Relaxed structures from a DFT study of the reaction Zn (adatom) + Ga (top layer) → Zn (top layer) + Ga (adatom) (incorporation of an adatom) on clean GaN(11-20)

They can include metastable forms and reference structures, such as a clean host or a free molecule. Learned potentials proposed many of the starting structures, and made any amorphous part.

A slab (Ga40H16N40Zn), relaxed in r2SCAN+rVV10 with the first 32 atoms held:
97
Lattice="11.0051 0 0 0 10.3482 0 0 0 22.5" pbc="T T F"
H 3.844 2.071 6
H 9.347 2.071 6
H 1.658 4.658 6
H 7.161 4.658 6
H 3.844 7.245 6
H 9.347 7.245 6
H 1.658 9.832 6
H 7.161 9.832 6
H 1.394 2.281 6.458
H 6.897 2.281 6.458
H 4.109 4.868 6.458
H 9.611 4.868 6.458
H 1.394 7.455 6.458
H 6.897 7.455 6.458
H 4.109 10.042 6.458
H 9.611 10.042 6.458
Ga 0.917 0 7.284
Ga 6.42 0 7.284
N 0.917 1.949 7.284
N 6.42 1.949 7.284
Ga 4.585 2.587 7.284
Ga 10.088 2.587 7.284
N 4.585 4.536 7.284
N 10.088 4.536 7.284
Ga 0.917 5.174 7.284
Ga 6.42 5.174 7.284
N 0.917 7.123 7.284
N 6.42 7.123 7.284
Ga 4.585 7.761 7.284
Ga 10.088 7.761 7.284
N 4.585 9.71 7.284
N 10.088 9.71 7.284
Ga 3.653 0.024 8.872
Ga 9.148 0.027 8.869
N 3.687 1.971 8.888
N 9.189 1.973 8.89
Ga 1.861 2.612 8.866
Ga 7.356 2.614 8.871
N 1.817 4.559 8.888
N 7.316 4.56 8.893
Ga 3.652 5.208 8.871
Ga 9.143 5.201 8.868
N 9.187 7.146 8.891
N 3.693 7.152 8.898
Ga 1.864 7.786 8.867
Ga 7.352 7.788 8.876
N 1.817 9.731 8.891
N 7.321 9.734 8.89
Ga 0.895 5.196 10.442
N 4.576 9.741 10.449
Ga 0.907 0.029 10.454
Ga 6.411 0.027 10.462
N 0.934 1.979 10.454
N 6.44 1.98 10.457
Ga 4.6 2.614 10.457
Ga 10.099 2.614 10.456
N 4.568 4.564 10.452
N 10.062 4.566 10.461
Ga 6.403 5.207 10.464
N 0.915 7.148 10.459
N 6.447 7.154 10.466
Ga 4.608 7.79 10.495
Ga 10.082 7.794 10.461
N 10.075 9.742 10.459
Ga 1.881 7.781 12.033
Ga 3.683 0.003 12.105
Ga 9.155 0.018 12.098
N 3.671 1.959 12.059
N 9.17 1.964 12.065
Ga 1.865 2.602 12.086
Ga 7.348 2.617 12.102
N 1.835 4.553 12.051
N 7.318 4.563 12.08
Ga 3.663 5.214 12.09
Ga 9.128 5.197 12.097
N 9.171 7.143 12.088
N 3.68 7.151 12.07
Ga 7.307 7.786 12.141
N 1.84 9.72 12.069
N 7.35 9.728 12.068
Ga 6.245 0.148 13.436
Ga 0.755 0.161 13.43
Ga 4.772 2.718 13.439
Ga 10.255 2.724 13.435
Ga 0.721 5.255 13.405
Ga 10.253 7.908 13.447
Ga 6.213 5.343 13.466
N 0.93 1.971 13.641
N 4.555 4.525 13.638
N 4.593 9.745 13.642
N 6.451 1.963 13.653
N 10.055 4.54 13.652
N 0.946 7.098 13.692
N 6.392 7.147 13.669
N 10.102 9.715 13.652
Ga 4.636 7.867 13.763
Zn 2.572 7.307 14.878

A slab (Ga40H16N40Zn), relaxed in r2SCAN+rVV10 with the first 32 atoms held:
97
Lattice="11.0051 0 0 0 10.3482 0 0 0 22.5" pbc="T T F"
H 3.844 2.071 6
H 9.347 2.071 6
H 1.658 4.658 6
H 7.161 4.658 6
H 3.844 7.245 6
H 9.347 7.245 6
H 1.658 9.832 6
H 7.161 9.832 6
H 1.394 2.281 6.458
H 6.897 2.281 6.458
H 4.109 4.868 6.458
H 9.611 4.868 6.458
H 1.394 7.455 6.458
H 6.897 7.455 6.458
H 4.109 10.042 6.458
H 9.611 10.042 6.458
Ga 0.917 0 7.284
Ga 6.42 0 7.284
N 0.917 1.949 7.284
N 6.42 1.949 7.284
Ga 4.585 2.587 7.284
Ga 10.088 2.587 7.284
N 4.585 4.536 7.284
N 10.088 4.536 7.284
Ga 0.917 5.174 7.284
Ga 6.42 5.174 7.284
N 0.917 7.123 7.284
N 6.42 7.123 7.284
Ga 4.585 7.761 7.284
Ga 10.088 7.761 7.284
N 4.585 9.71 7.284
N 10.088 9.71 7.284
Ga 3.647 0.025 8.87
Ga 9.15 0.022 8.873
N 3.687 1.972 8.89
N 9.188 1.971 8.89
Ga 1.856 2.612 8.869
Ga 7.358 2.613 8.87
N 1.815 4.558 8.889
N 7.319 4.559 8.894
Ga 3.646 5.203 8.868
Ga 9.149 5.208 8.869
N 3.685 7.147 8.888
N 9.195 7.15 8.898
Ga 1.853 7.789 8.869
Ga 7.362 7.786 8.872
N 1.816 9.735 8.889
N 7.318 9.733 8.891
Ga 0.903 5.211 10.448
N 0.932 7.154 10.45
Ga 0.901 0.026 10.457
Ga 6.409 0.024 10.461
N 0.933 1.978 10.453
N 6.437 1.978 10.458
Ga 4.598 2.614 10.457
Ga 10.101 2.606 10.458
N 4.563 4.566 10.457
N 10.072 4.56 10.465
Ga 6.401 5.206 10.457
N 6.433 7.153 10.456
Ga 4.594 7.789 10.459
Ga 10.1 7.794 10.494
N 4.569 9.74 10.456
N 10.07 9.745 10.46
Ga 3.649 0.019 12.096
N 3.668 1.965 12.064
N 9.17 1.965 12.072
Ga 1.848 2.596 12.095
Ga 7.351 2.602 12.099
N 1.818 4.542 12.058
N 7.335 4.551 12.074
Ga 3.638 5.199 12.093
Ga 9.142 5.22 12.06
N 3.652 7.143 12.061
N 9.181 7.153 12.081
Ga 1.821 7.793 12.101
Ga 7.363 7.777 12.101
N 1.832 9.735 12.063
N 7.336 9.726 12.072
Ga 9.164 10.346 12.116
Ga 0.727 0.125 13.441
Ga 6.24 0.142 13.446
Ga 4.76 2.726 13.441
Ga 10.265 2.697 13.446
Ga 0.769 5.345 13.422
Ga 6.212 5.318 13.431
Ga 4.745 7.909 13.434
N 0.933 1.949 13.649
N 4.551 4.536 13.643
N 0.913 7.145 13.629
N 6.41 7.124 13.635
N 4.568 9.721 13.648
N 6.432 1.957 13.653
N 10.064 4.538 13.69
Ga 10.142 7.863 13.72
N 10.07 9.724 13.668
Zn 9.315 5.969 15.031

A slab (Ga40H16N40Zn), relaxed in r2SCAN+rVV10 with the first 32 atoms held:
97
Lattice="11.0051 0 0 0 10.3482 0 0 0 22.5" pbc="T T F"
H 3.844 2.071 6
H 9.347 2.071 6
H 1.658 4.658 6
H 7.161 4.658 6
H 3.844 7.245 6
H 9.347 7.245 6
H 1.658 9.832 6
H 7.161 9.832 6
H 1.394 2.281 6.458
H 6.897 2.281 6.458
H 4.109 4.868 6.458
H 9.611 4.868 6.458
H 1.394 7.455 6.458
H 6.897 7.455 6.458
H 4.109 10.042 6.458
H 9.611 10.042 6.458
Ga 0.917 0 7.284
Ga 6.42 0 7.284
N 0.917 1.949 7.284
N 6.42 1.949 7.284
Ga 4.585 2.587 7.284
Ga 10.088 2.587 7.284
N 4.585 4.536 7.284
N 10.088 4.536 7.284
Ga 0.917 5.174 7.284
Ga 6.42 5.174 7.284
N 0.917 7.123 7.284
N 6.42 7.123 7.284
Ga 4.585 7.761 7.284
Ga 10.088 7.761 7.284
N 4.585 9.71 7.284
N 10.088 9.71 7.284
Ga 3.646 0.025 8.869
Ga 9.149 0.026 8.87
N 3.687 1.971 8.889
N 9.189 1.972 8.894
Ga 1.857 2.616 8.868
Ga 7.359 2.621 8.869
N 1.818 4.56 8.888
N 7.312 4.563 8.898
Ga 3.65 5.202 8.869
Ga 9.145 5.199 8.872
N 3.686 7.148 8.889
N 9.19 7.146 8.891
Ga 1.855 7.787 8.87
Ga 7.358 7.784 8.873
N 1.816 9.733 8.89
N 7.319 9.733 8.89
Ga 4.6 2.624 10.448
N 4.571 4.568 10.45
Ga 0.905 0.027 10.457
Ga 6.407 0.019 10.458
N 0.94 1.979 10.458
N 6.436 1.973 10.465
Ga 10.107 2.619 10.457
N 10.075 4.566 10.456
Ga 0.909 5.202 10.459
Ga 6.408 5.207 10.494
N 0.934 7.153 10.456
N 6.438 7.158 10.46
Ga 4.601 7.787 10.457
Ga 10.099 7.785 10.461
N 4.569 9.739 10.453
N 10.071 9.739 10.458
Ga 3.654 0.009 12.095
Ga 9.157 0.015 12.099
N 3.685 1.955 12.058
N 9.173 1.963 12.074
Ga 1.865 2.612 12.093
Ga 7.365 2.633 12.06
N 1.851 4.556 12.06
N 7.326 4.565 12.081
Ga 3.681 5.206 12.101
Ga 9.145 5.19 12.101
N 3.67 7.148 12.063
N 9.172 7.14 12.072
Ga 1.853 7.78 12.096
Ga 7.343 7.759 12.116
N 1.835 9.726 12.064
N 7.338 9.726 12.072
Ga 0.743 0.139 13.441
Ga 6.243 0.11 13.446
Ga 10.295 2.731 13.431
Ga 4.735 2.758 13.422
Ga 0.757 5.322 13.434
Ga 4.776 7.887 13.441
Ga 10.267 7.903 13.446
N 0.951 1.948 13.643
N 10.098 4.537 13.635
N 4.59 4.558 13.629
N 0.935 7.133 13.648
N 4.57 9.711 13.648
N 6.444 1.951 13.69
Ga 6.366 5.276 13.719
N 6.438 7.137 13.668
N 10.076 9.718 13.653
Zn 7.193 3.384 15.033

A slab (Ga40H16N40Zn), relaxed in r2SCAN+rVV10 with the first 32 atoms held:
97
Lattice="11.0051 0 0 0 10.3482 0 0 0 22.5" pbc="T T F"
H 3.844 2.071 6
H 9.347 2.071 6
H 1.658 4.658 6
H 7.161 4.658 6
H 3.844 7.245 6
H 9.347 7.245 6
H 1.658 9.832 6
H 7.161 9.832 6
H 1.394 2.281 6.458
H 6.897 2.281 6.458
H 4.109 4.868 6.458
H 9.611 4.868 6.458
H 1.394 7.455 6.458
H 6.897 7.455 6.458
H 4.109 10.042 6.458
H 9.611 10.042 6.458
Ga 0.917 0 7.284
Ga 6.42 0 7.284
N 0.917 1.949 7.284
N 6.42 1.949 7.284
Ga 4.585 2.587 7.284
Ga 10.088 2.587 7.284
N 4.585 4.536 7.284
N 10.088 4.536 7.284
Ga 0.917 5.174 7.284
Ga 6.42 5.174 7.284
N 0.917 7.123 7.284
N 6.42 7.123 7.284
Ga 4.585 7.761 7.284
Ga 10.088 7.761 7.284
N 4.585 9.71 7.284
N 10.088 9.71 7.284
Ga 3.646 0.029 8.87
Ga 9.15 0.028 8.87
N 3.687 1.973 8.891
N 9.189 1.972 8.891
Ga 1.857 2.614 8.87
Ga 7.358 2.619 8.868
N 1.82 4.56 8.886
N 7.316 4.564 8.883
Ga 3.651 5.196 8.876
Ga 9.148 5.199 8.871
N 3.688 7.145 8.893
N 9.194 7.148 8.901
Ga 1.858 7.788 8.87
Ga 7.362 7.785 8.867
N 1.817 9.733 8.891
N 7.319 9.729 8.891
Ga 6.402 0.039 10.448
N 6.434 1.979 10.449
N 10.083 4.568 10.447
Ga 0.908 0.03 10.46
N 0.936 1.978 10.457
Ga 4.596 2.616 10.465
Ga 10.104 2.618 10.457
N 4.564 4.567 10.466
Ga 0.91 5.202 10.454
Ga 6.409 5.183 10.473
N 6.428 7.148 10.463
N 0.95 7.156 10.466
Ga 4.591 7.791 10.459
Ga 10.118 7.791 10.47
N 4.566 9.739 10.461
N 10.074 9.74 10.456
N 7.361 4.549 12.022
Ga 7.367 7.795 12.029
Ga 3.649 0.03 12.102
Ga 9.16 0.026 12.094
N 3.671 1.967 12.071
N 9.173 1.966 12.066
Ga 1.855 2.614 12.099
Ga 7.355 2.629 12.087
N 1.821 4.558 12.058
Ga 3.655 5.174 12.134
Ga 9.15 5.185 12.083
N 3.696 7.134 12.087
N 9.178 7.145 12.083
Ga 1.858 7.779 12.115
N 1.836 9.725 12.074
N 7.335 9.733 12.062
Ga 0.738 0.156 13.44
Ga 6.23 0.179 13.419
Ga 10.262 2.739 13.441
Ga 0.74 5.316 13.444
Ga 4.74 2.777 13.47
Zn 6.232 5.224 13.468
Ga 4.761 7.907 13.45
Ga 10.264 7.896 13.524
N 0.928 1.965 13.648
N 6.416 1.978 13.63
N 10.076 9.726 13.644
N 4.47 4.561 13.725
N 10.066 4.552 13.652
N 0.94 7.127 13.657
N 6.492 7.191 13.723
N 4.582 9.713 13.652
Ga 7.936 7.315 14.946

A slab (Ga40H16N40Zn), relaxed in r2SCAN+rVV10 with the first 32 atoms held:
97
Lattice="11.0051 0 0 0 10.3482 0 0 0 22.5" pbc="T T F"
H 3.844 2.071 6
H 9.347 2.071 6
H 1.658 4.658 6
H 7.161 4.658 6
H 3.844 7.245 6
H 9.347 7.245 6
H 1.658 9.832 6
H 7.161 9.832 6
H 1.394 2.281 6.458
H 6.897 2.281 6.458
H 4.109 4.868 6.458
H 9.611 4.868 6.458
H 1.394 7.455 6.458
H 6.897 7.455 6.458
H 4.109 10.042 6.458
H 9.611 10.042 6.458
Ga 0.917 0 7.284
Ga 6.42 0 7.284
N 0.917 1.949 7.284
N 6.42 1.949 7.284
Ga 4.585 2.587 7.284
Ga 10.088 2.587 7.284
N 4.585 4.536 7.284
N 10.088 4.536 7.284
Ga 0.917 5.174 7.284
Ga 6.42 5.174 7.284
N 0.917 7.123 7.284
N 6.42 7.123 7.284
Ga 4.585 7.761 7.284
Ga 10.088 7.761 7.284
N 4.585 9.71 7.284
N 10.088 9.71 7.284
Ga 3.647 0.026 8.868
Ga 9.147 0.025 8.87
N 3.686 1.973 8.888
N 9.189 1.972 8.89
Ga 1.855 2.615 8.868
Ga 7.359 2.617 8.869
N 1.82 4.561 8.89
N 7.312 4.561 8.886
Ga 3.65 5.203 8.873
Ga 9.144 5.199 8.87
N 3.688 7.147 8.897
N 9.189 7.145 8.892
Ga 1.855 7.788 8.872
Ga 7.357 7.784 8.877
N 1.816 9.734 8.89
N 7.318 9.73 8.888
Ga 4.608 2.615 10.446
Ga 0.9 0.028 10.455
Ga 6.41 0.025 10.456
N 0.934 1.98 10.455
N 6.436 1.972 10.451
Ga 10.099 2.618 10.457
N 4.573 4.567 10.476
N 10.073 4.568 10.454
Ga 0.897 5.207 10.45
Ga 6.423 5.204 10.478
N 0.934 7.157 10.461
N 6.44 7.157 10.469
Ga 4.606 7.79 10.467
Ga 10.093 7.786 10.465
N 4.567 9.74 10.455
N 10.07 9.737 10.455
N 7.34 4.527 12.031
Ga 3.648 0.031 12.086
Ga 9.156 0.017 12.098
N 3.667 1.983 12.052
N 9.18 1.958 12.068
Ga 1.846 2.616 12.091
Ga 7.364 2.616 12.087
N 1.831 4.562 12.063
Ga 3.646 5.208 12.074
Ga 9.127 5.188 12.097
N 3.677 7.147 12.091
N 9.165 7.14 12.078
Ga 1.854 7.787 12.101
Ga 7.336 7.781 12.141
N 1.832 9.733 12.065
N 7.338 9.737 12.064
Ga 6.247 0.147 13.438
Ga 0.742 0.152 13.443
Ga 4.766 2.69 13.433
Ga 10.268 2.729 13.44
Ga 0.709 5.323 13.422
Ga 10.261 7.907 13.449
Zn 6.322 5.341 13.479
Ga 4.79 7.952 13.457
N 6.441 1.966 13.649
N 10.062 4.537 13.646
N 0.931 7.127 13.65
N 10.082 9.72 13.649
N 4.554 9.766 13.646
N 0.942 1.965 13.652
N 4.482 4.512 13.727
N 6.443 7.21 13.726
Ga 3.884 5.377 15.327

A slab (Ga40H16N40Zn), relaxed in r2SCAN+rVV10 with the first 32 atoms held:
97
Lattice="11.0051 0 0 0 10.3482 0 0 0 22.5" pbc="T T F"
H 3.844 2.071 6
H 9.347 2.071 6
H 1.658 4.658 6
H 7.161 4.658 6
H 3.844 7.245 6
H 9.347 7.245 6
H 1.658 9.832 6
H 7.161 9.832 6
H 1.394 2.281 6.458
H 6.897 2.281 6.458
H 4.109 4.868 6.458
H 9.611 4.868 6.458
H 1.394 7.455 6.458
H 6.897 7.455 6.458
H 4.109 10.042 6.458
H 9.611 10.042 6.458
Ga 0.917 0 7.284
Ga 6.42 0 7.284
N 0.917 1.949 7.284
N 6.42 1.949 7.284
Ga 4.585 2.587 7.284
Ga 10.088 2.587 7.284
N 4.585 4.536 7.284
N 10.088 4.536 7.284
Ga 0.917 5.174 7.284
Ga 6.42 5.174 7.284
N 0.917 7.123 7.284
N 6.42 7.123 7.284
Ga 4.585 7.761 7.284
Ga 10.088 7.761 7.284
N 4.585 9.71 7.284
N 10.088 9.71 7.284
Ga 3.646 0.023 8.868
Ga 9.148 0.025 8.869
N 3.686 1.97 8.885
N 9.187 1.973 8.893
Ga 1.857 2.617 8.865
Ga 7.359 2.624 8.863
N 1.821 4.56 8.889
N 7.312 4.565 8.897
Ga 3.653 5.203 8.879
Ga 9.147 5.2 8.874
N 3.689 7.148 8.894
N 9.19 7.146 8.891
Ga 1.857 7.785 8.871
Ga 7.357 7.781 8.876
N 1.816 9.732 8.888
N 7.32 9.73 8.886
Ga 6.401 0.02 10.445
Ga 4.596 2.633 10.438
Ga 0.903 0.025 10.453
N 0.938 1.978 10.453
N 6.427 1.971 10.454
Ga 10.11 2.625 10.452
N 4.568 4.575 10.473
N 10.081 4.57 10.457
Ga 0.913 5.205 10.46
Ga 6.415 5.206 10.5
N 0.937 7.155 10.459
N 6.441 7.158 10.467
Ga 4.601 7.777 10.469
Ga 10.099 7.784 10.462
N 4.568 9.732 10.452
N 10.072 9.738 10.454
N 3.675 1.95 12.031
Ga 7.374 2.639 12.021
Ga 3.644 0.011 12.08
Ga 9.164 0.02 12.091
N 9.176 1.965 12.072
Ga 1.859 2.616 12.084
N 7.347 4.543 12.066
N 1.841 4.559 12.07
Ga 9.137 5.196 12.102
N 3.677 7.149 12.091
N 9.167 7.146 12.071
Ga 1.854 7.774 12.104
Ga 7.339 7.78 12.129
N 1.829 9.721 12.062
N 7.342 9.756 12.053
Ga 3.678 5.199 12.152
Ga 0.742 0.139 13.437
Ga 6.242 0.089 13.435
Ga 10.303 2.734 13.422
Ga 4.688 2.754 13.406
Ga 0.744 5.322 13.446
Ga 10.257 7.908 13.447
Ga 4.782 7.929 13.463
N 0.955 1.948 13.638
N 10.079 4.535 13.648
Zn 6.265 5.386 13.56
N 6.433 1.959 13.678
N 4.538 4.523 13.716
N 0.922 7.134 13.652
N 6.467 7.26 13.721
N 10.071 9.725 13.653
N 4.545 9.762 13.656
Ga 7.158 3.106 15.128

A slab (Ga40H16N40Zn), relaxed in r2SCAN+rVV10 with the first 32 atoms held:
97
Lattice="11.0051 0 0 0 10.3482 0 0 0 22.5" pbc="T T F"
H 3.844 2.071 6
H 9.347 2.071 6
H 1.658 4.658 6
H 7.161 4.658 6
H 3.844 7.245 6
H 9.347 7.245 6
H 1.658 9.832 6
H 7.161 9.832 6
H 1.394 2.281 6.458
H 6.897 2.281 6.458
H 4.109 4.868 6.458
H 9.611 4.868 6.458
H 1.394 7.455 6.458
H 6.897 7.455 6.458
H 4.109 10.042 6.458
H 9.611 10.042 6.458
Ga 0.917 0 7.284
Ga 6.42 0 7.284
N 0.917 1.949 7.284
N 6.42 1.949 7.284
Ga 4.585 2.587 7.284
Ga 10.088 2.587 7.284
N 4.585 4.536 7.284
N 10.088 4.536 7.284
Ga 0.917 5.174 7.284
Ga 6.42 5.174 7.284
N 0.917 7.123 7.284
N 6.42 7.123 7.284
Ga 4.585 7.761 7.284
Ga 10.088 7.761 7.284
N 4.585 9.71 7.284
N 10.088 9.71 7.284
Ga 3.643 0.031 8.861
Ga 9.146 0.028 8.869
N 3.687 1.972 8.894
N 9.188 1.972 8.893
Ga 1.854 2.617 8.87
Ga 7.357 2.623 8.872
N 1.82 4.561 8.887
N 7.313 4.564 8.889
Ga 3.652 5.198 8.874
Ga 9.145 5.197 8.873
N 3.685 7.147 8.887
N 9.191 7.145 8.89
Ga 1.855 7.788 8.868
Ga 7.359 7.779 8.875
N 1.813 9.736 8.9
N 7.318 9.728 8.888
Ga 6.417 0.04 10.447
Ga 4.613 7.77 10.445
Ga 0.882 0.035 10.462
N 0.93 1.98 10.457
N 6.437 1.978 10.457
Ga 4.606 2.629 10.458
Ga 10.094 2.622 10.464
N 4.571 4.571 10.459
N 10.077 4.568 10.453
Ga 0.903 5.202 10.453
Ga 6.423 5.188 10.497
N 6.445 7.149 10.466
N 0.933 7.157 10.454
Ga 10.095 7.786 10.461
N 4.579 9.73 10.455
N 10.057 9.74 10.464
Ga 3.627 0.049 12
Ga 9.145 0.024 12.109
N 3.675 1.969 12.069
N 9.17 1.964 12.081
Ga 1.852 2.621 12.093
Ga 7.35 2.629 12.11
N 7.353 4.54 12.055
N 1.831 4.564 12.053
Ga 3.669 5.179 12.124
Ga 9.138 5.188 12.104
N 3.668 7.146 12.052
N 9.18 7.14 12.071
Ga 1.846 7.778 12.085
Ga 7.354 7.767 12.123
N 1.826 9.732 12.079
N 7.315 9.729 12.063
Ga 6.251 0.133 13.435
Ga 10.267 2.751 13.442
Ga 0.756 5.326 13.441
Ga 4.81 7.802 13.405
Ga 10.268 7.9 13.447
Ga 0.723 0.147 13.496
Ga 4.763 2.807 13.459
Zn 6.282 5.342 13.542
N 6.392 1.932 13.644
N 0.93 1.967 13.639
N 4.507 4.578 13.703
N 10.09 4.559 13.652
N 0.95 7.146 13.657
N 6.498 7.249 13.735
N 4.508 9.696 13.684
N 10.062 9.711 13.654
Ga 3.084 9.967 14.967

A slab (Ga40H16N40Zn), relaxed in r2SCAN+rVV10 with the first 32 atoms held:
97
Lattice="11.0051 0 0 0 10.3482 0 0 0 22.5" pbc="T T F"
H 3.844 2.071 6
H 9.347 2.071 6
H 1.658 4.658 6
H 7.161 4.658 6
H 3.844 7.245 6
H 9.347 7.245 6
H 1.658 9.832 6
H 7.161 9.832 6
H 1.394 2.281 6.458
H 6.897 2.281 6.458
H 4.109 4.868 6.458
H 9.611 4.868 6.458
H 1.394 7.455 6.458
H 6.897 7.455 6.458
H 4.109 10.042 6.458
H 9.611 10.042 6.458
Ga 0.917 0 7.284
Ga 6.42 0 7.284
N 0.917 1.949 7.284
N 6.42 1.949 7.284
Ga 4.585 2.587 7.284
Ga 10.088 2.587 7.284
N 4.585 4.536 7.284
N 10.088 4.536 7.284
Ga 0.917 5.174 7.284
Ga 6.42 5.174 7.284
N 0.917 7.123 7.284
N 6.42 7.123 7.284
Ga 4.585 7.761 7.284
Ga 10.088 7.761 7.284
N 4.585 9.71 7.284
N 10.088 9.71 7.284
Ga 3.652 0.026 8.873
Ga 9.142 0.025 8.864
N 3.689 1.972 8.89
N 9.184 1.972 8.884
Ga 1.864 2.613 8.866
Ga 7.35 2.622 8.871
N 1.82 4.559 8.887
N 7.307 4.566 8.9
Ga 3.656 5.202 8.879
Ga 9.135 5.202 8.859
N 3.689 7.147 8.895
N 9.189 7.145 8.892
Ga 1.863 7.789 8.869
Ga 7.349 7.783 8.88
N 1.818 9.733 8.889
N 7.317 9.73 8.889
N 6.431 1.976 10.448
Ga 10.11 2.61 10.433
N 10.089 4.563 10.445
Ga 0.916 5.213 10.445
Ga 10.106 7.797 10.45
Ga 0.909 0.026 10.455
Ga 6.402 0.028 10.457
N 0.941 1.978 10.458
Ga 4.596 2.619 10.466
N 4.551 4.569 10.476
Ga 6.394 5.199 10.503
N 0.94 7.16 10.464
N 6.435 7.152 10.467
Ga 4.597 7.781 10.477
N 4.566 9.735 10.457
N 10.074 9.744 10.45
N 9.167 1.971 12.041
Ga 9.109 5.209 11.995
Ga 3.663 0.024 12.102
Ga 9.142 0.022 12.079
N 3.683 1.964 12.069
Ga 1.879 2.608 12.09
Ga 7.333 2.625 12.088
N 7.344 4.544 12.066
N 1.795 4.552 12.07
N 3.677 7.14 12.097
N 9.171 7.142 12.063
Ga 1.868 7.78 12.111
Ga 7.328 7.781 12.129
N 1.835 9.726 12.07
N 7.336 9.741 12.057
Ga 3.663 5.186 12.156
Ga 6.238 0.147 13.449
Ga 0.753 0.15 13.433
Ga 10.274 2.668 13.388
Ga 0.746 5.325 13.433
Ga 10.254 7.938 13.42
Ga 4.77 2.766 13.477
Ga 4.806 7.915 13.472
N 0.94 1.971 13.65
N 6.446 1.962 13.649
Zn 6.208 5.343 13.586
N 10.078 9.745 13.638
N 4.473 4.536 13.723
N 10.023 4.528 13.688
N 0.896 7.126 13.656
N 6.492 7.227 13.726
N 4.56 9.734 13.655
Ga 8.541 4.848 14.995

A slab (Ga40H16N40Zn), relaxed in r2SCAN+rVV10 with the first 32 atoms held:
97
Lattice="11.0051 0 0 0 10.3482 0 0 0 22.5" pbc="T T F"
H 3.844 2.071 6
H 9.347 2.071 6
H 1.658 4.658 6
H 7.161 4.658 6
H 3.844 7.245 6
H 9.347 7.245 6
H 1.658 9.832 6
H 7.161 9.832 6
H 1.394 2.281 6.458
H 6.897 2.281 6.458
H 4.109 4.868 6.458
H 9.611 4.868 6.458
H 1.394 7.455 6.458
H 6.897 7.455 6.458
H 4.109 10.042 6.458
H 9.611 10.042 6.458
Ga 0.917 0 7.284
Ga 6.42 0 7.284
N 0.917 1.949 7.284
N 6.42 1.949 7.284
Ga 4.585 2.587 7.284
Ga 10.088 2.587 7.284
N 4.585 4.536 7.284
N 10.088 4.536 7.284
Ga 0.917 5.174 7.284
Ga 6.42 5.174 7.284
N 0.917 7.123 7.284
N 6.42 7.123 7.284
Ga 4.585 7.761 7.284
Ga 10.088 7.761 7.284
N 4.585 9.71 7.284
N 10.088 9.71 7.284
Ga 3.655 0.029 8.873
Ga 9.142 0.028 8.868
N 3.688 1.973 8.891
N 9.187 1.972 8.89
Ga 1.861 2.613 8.864
Ga 7.352 2.62 8.874
N 1.824 4.56 8.879
N 7.31 4.564 8.889
Ga 3.66 5.2 8.878
Ga 9.137 5.194 8.869
N 3.694 7.149 8.903
N 9.191 7.144 8.891
Ga 1.867 7.79 8.858
Ga 7.355 7.784 8.878
N 1.818 9.732 8.892
N 7.318 9.73 8.89
Ga 0.896 0.037 10.446
Ga 0.894 5.193 10.426
Ga 6.414 0.03 10.463
N 0.93 1.981 10.45
N 6.437 1.974 10.452
Ga 4.606 2.619 10.464
Ga 10.092 2.616 10.459
N 4.573 4.57 10.462
N 10.07 4.566 10.455
Ga 6.421 5.196 10.497
N 0.927 7.15 10.455
N 6.457 7.154 10.474
Ga 4.626 7.787 10.475
Ga 10.089 7.795 10.453
N 4.573 9.737 10.457
N 10.068 9.741 10.462
N 1.838 4.562 12.02
Ga 1.891 7.797 12.003
Ga 3.665 0.037 12.093
Ga 9.145 0.021 12.105
N 3.675 1.976 12.064
N 9.167 1.96 12.074
Ga 1.869 2.612 12.076
Ga 7.336 2.63 12.106
N 7.333 4.542 12.057
Ga 3.688 5.185 12.123
Ga 9.109 5.181 12.096
N 3.685 7.147 12.095
N 9.203 7.133 12.082
N 1.834 9.726 12.063
N 7.338 9.737 12.075
Ga 7.344 7.776 12.15
Ga 0.748 0.179 13.419
Ga 6.225 0.158 13.448
Ga 10.247 2.733 13.434
Ga 0.733 5.228 13.376
Ga 10.256 7.903 13.441
Ga 4.746 2.786 13.485
Ga 4.83 7.915 13.509
N 0.928 1.983 13.633
N 6.409 1.968 13.643
Zn 6.229 5.336 13.555
N 4.45 4.568 13.734
N 10.065 4.553 13.656
N 0.983 7.095 13.692
N 6.501 7.214 13.734
N 4.545 9.739 13.65
N 10.113 9.705 13.654
Ga 2.47 7.302 14.982
